Relaxed structures: Pm-3m Ni3Si(111) on P63/mmc MoSe2(0001)

3 cells of Ni3Si(111) on 7 of MoSe2(0001), with [11-2] along [5-4-10]; the film is strained by +3.4% and +3.4% in the plane and −2.0% along its normal. The learned potential PET-MAD placed the film on the substrate, for up to three pairs of terminations. DFT then relaxed up to 6 Å on each side of the interface, with the rest of the substrate held and the rest of the film rigid, and the same atoms of each slab alone.

The strained slab of Pm-3m Ni3Si(111) alone (54 Ni and 18 Si atoms), relaxed in r2SCAN+rVV10:
72
Lattice="-1.655 8.5995 0 -6.6199 -5.733 0 0 0 23.04" pbc="T T F"
Ni -5.787 -3.334 6.667
Ni -7.417 -1.451 6.667
Si -4.932 -0.955 6.677
Ni -2.453 -0.496 6.667
Ni -6.577 0.97 6.668
Ni -4.132 1.443 6.667
Ni -1.612 1.926 6.668
Si -8.242 2.867 6.677
Ni -5.762 3.326 6.667
Si -3.277 3.823 6.677
Ni -4.922 5.748 6.668
Ni -2.477 6.221 6.667
Si -7.144 -2.864 8.57
Ni -4.66 -2.396 8.596
Ni -6.321 -0.475 8.595
Ni -3.828 0.007 8.596
Ni -1.356 0.48 8.595
Ni -7.97 1.426 8.596
Si -5.489 1.913 8.57
Ni -3.005 2.381 8.596
Ni -7.138 3.829 8.596
Ni -4.666 4.302 8.595
Ni -2.173 4.784 8.596
Si -3.834 6.691 8.57
Ni -6.87 -4.294 10.536
Ni -6.046 -1.912 10.537
Ni -3.557 -1.433 10.538
Ni -5.215 0.484 10.536
Ni -6.867 2.389 10.538
Ni -4.391 2.866 10.537
Ni -1.902 3.344 10.538
Ni -3.56 5.261 10.536
Ni -2.736 7.643 10.537
Si -7.696 0.002 10.554
Si -2.731 0.957 10.554
Si -6.041 4.779 10.554
Ni -5.769 -3.342 12.493
Ni -7.424 -1.435 12.495
Si -4.939 -0.952 12.479
Ni -2.459 -0.479 12.495
Ni -6.593 0.956 12.494
Ni -4.114 1.436 12.493
Ni -1.628 1.912 12.494
Si -8.249 2.87 12.479
Ni -5.769 3.343 12.495
Si -3.284 3.825 12.479
Ni -4.938 5.734 12.494
Ni -2.459 6.213 12.493
Ni -4.667 -2.38 14.423
Ni -6.319 -0.478 14.428
Ni -3.846 0.001 14.424
Ni -1.354 0.477 14.428
Ni -7.977 1.442 14.423
Ni -3.012 2.397 14.423
Ni -7.156 3.823 14.424
Ni -4.664 4.299 14.428
Ni -2.191 4.778 14.424
Si -7.143 -2.864 14.458
Si -5.488 1.913 14.458
Si -3.833 6.691 14.458
Si -7.702 0.005 16.337
Si -2.737 0.961 16.337
Si -6.047 4.783 16.337
Ni -6.876 -4.269 16.357
Ni -6.063 -1.928 16.356
Ni -3.53 -1.441 16.352
Ni -5.221 0.508 16.357
Ni -6.84 2.381 16.352
Ni -4.408 2.849 16.356
Ni -1.875 3.337 16.352
Ni -3.566 5.285 16.357
Ni -2.753 7.627 16.356
